Relaxed structures: F-43m AlSb(110) on F-43m NbFeSb(110)

1 cell of AlSb(110) on 1 of NbFeSb(110), with [1-10] along [1-10]; the film is strained by −4.1% and −4.1% in the plane and +3.0% along its normal. The learned potential PET-MAD placed the film on the substrate, for up to three pairs of terminations. DFT then relaxed up to 6 Å on each side of the interface, with the rest of the substrate held and the rest of the film rigid, and the same atoms of each slab alone.

The interface (11 Al, 11 Fe, 11 Nb and 22 Sb atoms), relaxed in r2SCAN+rVV10:
55
Lattice="4.1792 0 0 0 5.9102 0 0 0 60.48" pbc="T T F"
Sb 4.176 3.039 7.225
Nb 4.178 0.054 7.517
Fe 2.092 1.48 7.578
Nb 2.09 2.962 9.419
Fe 0 4.489 9.485
Sb 2.09 0.003 9.554
Nb 0.001 0.015 11.614
Fe 2.089 1.488 11.623
Sb 4.178 2.97 11.556
Sb 2.09 0 13.678
Nb 2.09 2.955 13.678
Fe 0 4.433 13.678
Nb 0 0 15.767
Fe 2.09 1.478 15.767
Sb 0 2.955 15.767
Sb 2.09 0 17.857
Nb 2.09 2.955 17.857
Fe 0 4.433 17.857
Nb 0 0 19.947
Fe 2.09 1.478 19.947
Sb 0 2.955 19.947
Sb 2.09 0 22.036
Nb 2.09 2.955 22.036
Fe 0 4.433 22.036
Nb 0 0.009 24.114
Fe 2.09 1.482 24.111
Sb 0 2.964 24.136
Nb 2.089 2.961 26.238
Fe 0 4.456 26.234
Sb 2.09 5.9 26.181
Fe 2.089 1.451 28.193
Nb 0 0.047 28.289
Sb 0 2.973 28.335
Sb 2.09 0.253 30.425
Al 0 4.441 30.602
Al 2.089 1.535 32.739
Sb 0 3.1 32.834
Sb 2.089 0.19 35.025
Al 4.179 4.547 35.052
Al 2.091 1.58 37.283
Sb 4.178 3.134 37.282
Sb 2.088 0.179 39.528
Al 0.001 4.535 39.529
Al 2.091 1.58 41.775
Sb 4.178 3.134 41.774
Sb 2.088 0.179 44.021
Al 0.001 4.535 44.021
Al 2.091 1.58 46.267
Sb 4.178 3.134 46.267
Sb 2.091 0.212 48.544
Al 0.002 4.564 48.469
Sb 0.002 3.13 50.682
Al 2.092 1.551 50.878
Al 4.176 5.069 52.433
Sb 2.086 0.428 53.307

The strained slab of F-43m AlSb(110) alone (11 Al and 11 Sb atoms), relaxed in r2SCAN+rVV10:
22
Lattice="4.1792 0 0 0 5.9102 0 0 0 38.4" pbc="T T F"
Sb 2.086 0.449 7.648
Al 4.175 5.069 8.506
Al 2.088 1.567 10.089
Sb 4.178 3.143 10.277
Sb 2.089 0.232 12.42
Al 4.178 4.577 12.501
Al 2.092 1.595 14.708
Sb 0 3.149 14.708
Sb 2.089 0.194 16.954
Al 0.002 4.55 16.954
Al 2.092 1.595 19.201
Sb 0 3.149 19.2
Sb 2.089 0.194 21.446
Al 0.002 4.55 21.447
Al 2.092 1.595 23.693
Sb 0 3.149 23.692
Al 0.003 4.578 25.895
Sb 2.092 0.227 25.97
Sb 0.003 3.144 28.107
Al 2.093 1.565 28.304
Al 4.177 5.084 29.858
Sb 2.087 0.443 30.732
